Relaxed point defects in I2CuAg (P-4m2)

Each is one defect in a periodic cell, named by the atoms that it adds and removes. Nearby atoms may have rearranged, and its site needn't be the most stable one. Unless it was free, the lattice is the bulk crystal's, which may come from another functional.

One interstitial H atom (Ag12Cu12HI24, charge +1), loosely relaxed in r2SCAN+rVV10:
49
Lattice="-8.6909 4.3455 0 -8.6909 -8.6909 0 4.3455 0 12.8802" pbc="T T T"
I -12.99 -4.338 0.01
I -17.229 -4.346 0.114
I -4.381 -0.01 0.062
Cu -8.703 -2.16 1.43
Cu -13.007 -2.145 1.439
Cu -8.639 -6.441 1.517
Cu -4.343 -2.231 1.48
Cu -8.644 2.093 1.518
Cu -4.324 2.211 1.46
I -10.841 -6.529 2.876
I -6.472 -6.511 2.902
I -10.849 -2.168 2.872
I -6.529 -2.175 2.864
I -2.159 -2.167 2.872
I -6.475 2.167 2.904
Ag -15.219 -4.338 4.69
Ag -10.852 -4.342 4.654
Ag -6.523 -4.308 4.682
Ag -10.867 -0.004 4.673
Ag -6.517 -0.041 4.681
Ag -2.184 0.001 4.674
I -13.027 -4.351 6.427
I -8.696 -4.341 6.438
I -4.349 -4.328 6.442
I -8.689 -0.009 6.441
I -4.343 -0.013 6.447
I -0.01 0.007 6.444
Ag -8.727 -6.506 8.213
Ag -4.274 -6.518 8.181
Ag -8.672 -2.178 8.224
Ag -4.342 -2.17 8.242
Ag -0.028 -2.173 8.204
Ag -4.278 2.177 8.192
I -6.492 -6.475 9.956
I -10.852 -2.172 10.015
I -6.514 -2.167 10.007
I -2.164 -2.171 10.012
I -6.493 2.118 9.964
I -2.169 2.172 10.037
Cu 1.681 -0.002 11.071
Cu -10.769 -4.328 11.446
Cu -6.486 -4.321 11.45
Cu -2.179 -4.34 11.448
Cu -6.519 -0.018 11.483
Cu -2.164 -0.019 11.46
H 3.066 0.026 11.954
I -4.338 -4.344 12.875
I -0.005 -4.344 12.865
I -4.341 0.003 12.871

One interstitial H atom (Ag12Cu12HI24, charge -1), relaxed in r2SCAN+rVV10:
49
Lattice="-8.6909 4.3455 0 -8.6909 -8.6909 0 4.3455 0 12.8802" pbc="T T T"
I -13.051 -4.288 0.009
I -13.045 -0.059 0.004
I -8.718 -0.045 0.004
Cu -12.144 -6.602 0.942
Cu -9.626 -6.605 0.935
Cu -4.383 -2.271 1.479
Cu -13.086 -2.179 1.532
Cu -8.627 -2.173 1.457
Cu -8.606 2.083 1.518
I -6.608 -6.565 2.828
I -10.836 -2.206 2.844
I -2.167 -2.207 2.819
I -6.386 2.127 2.793
I -6.514 -2.219 2.945
I -10.86 -6.597 3.264
Ag -6.526 -4.485 4.638
Ag -15.183 -4.403 4.557
Ag -10.846 -0.015 4.607
Ag -6.519 0.064 4.614
Ag -10.896 -4.216 4.757
Ag -2.166 -0.265 4.812
I -4.322 -4.357 6.382
I 0.083 -0.144 6.449
I -8.695 -0.041 6.4
I -13.089 -4.428 6.468
I -8.667 -4.327 6.453
I -4.403 -0.053 6.478
Ag -8.816 -6.596 8.097
Ag -4.265 -6.543 8.146
Ag -8.702 -2.167 8.247
Ag -4.383 -2.247 8.24
Ag 0.111 -2.302 8.283
Ag -4.392 2.099 8.291
I -6.548 -6.419 9.764
I -2.171 -2.232 9.941
I -10.881 -2.204 10.011
I -6.533 -2.135 10.006
I -2.154 2.11 10.001
I -6.504 2.238 10.093
Cu -10.817 -4.392 11.437
Cu -2.174 -4.359 11.443
Cu -6.511 -4.336 11.419
Cu -2.257 -0.079 11.412
Cu -6.532 0.049 11.444
Cu 2.155 0.893 12.015
H -6.543 -6.309 12.761
I -4.308 -4.314 12.877
I -0.127 -0.172 12.856
I -4.261 4.18 12.865

One interstitial H atom (Ag12Cu12HI24, atomic moments summing to 0.8 μB), loosely relaxed in r2SCAN+rVV10:
49
Lattice="-8.6909 4.3455 0 -8.6909 -8.6909 0 4.3455 0 12.8802" pbc="T T T"
I -13.049 -0.041 0.009
H -10.871 -6.529 0.077
Cu -12.237 -6.587 1.028
Cu -9.49 -6.581 1.015
Cu -4.369 -2.27 1.521
Cu -13.146 -2.165 1.509
Cu -8.65 -2.174 1.488
Cu -8.593 2.061 1.506
I -6.692 -6.564 2.744
I -6.335 2.149 2.736
I -10.9 -2.193 2.822
I -2.124 -2.213 2.819
I -6.52 -2.203 2.945
I -10.848 -6.575 3.246
Ag -15.199 -4.372 4.503
Ag -6.524 -4.525 4.578
Ag -10.858 -0.025 4.631
Ag -6.535 0.126 4.597
Ag -10.9 -4.144 4.784
Ag -2.18 -0.287 4.827
I -13.119 -4.42 6.44
I -4.363 -4.383 6.37
I -8.652 -4.342 6.441
I 0.095 -0.139 6.426
I -8.683 -0.032 6.401
I -4.414 -0.053 6.478
Ag -8.793 -6.601 8.095
Ag -4.243 -6.557 8.145
Ag -4.396 -2.26 8.23
Ag -8.667 -2.176 8.238
Ag 0.157 -2.301 8.285
Ag -4.478 2.093 8.289
I -6.529 -6.419 9.836
I -2.162 -2.235 9.93
I -10.86 -2.181 10.005
I -6.526 -2.113 10.032
I -2.172 2.124 9.972
I -6.515 2.272 10.142
Cu -10.807 -4.377 11.37
Cu -6.531 -4.334 11.424
Cu -2.232 -0.075 11.364
Cu -2.162 -4.341 11.451
Cu -6.523 0.065 11.466
Cu 2.163 0.817 11.979
I -8.683 -4.316 12.863
I -4.347 -4.315 12.856
I -4.338 -0.059 12.875
I -0.101 -0.149 12.872
I -4.253 4.207 12.858
